Relaxed crystal structures

CsCdCl3 (P63/mmc), relaxed in r2SCAN+rVV10:
{"group": "P6_3/mmc", "cell": {"a": 7.271, "c": 6.402}, "sites": [["Cs", "2d", "1/3", "2/3", 0.75], ["Cd", "2a", 0, 0, 0], ["Cl", "6h", 0.1658, 0.3316, 0.25]]}

CsZnCl3 (P63/mmc), relaxed in r2SCAN+rVV10:
{"group": "P6_3/mmc", "cell": {"a": 7.151, "c": 6.002}, "sites": [["Cs", "2d", "1/3", "2/3", 0.75], ["Zn", "2a", 0, 0, 0], ["Cl", "6h", 0.1573, 0.3146, 0.25]]}
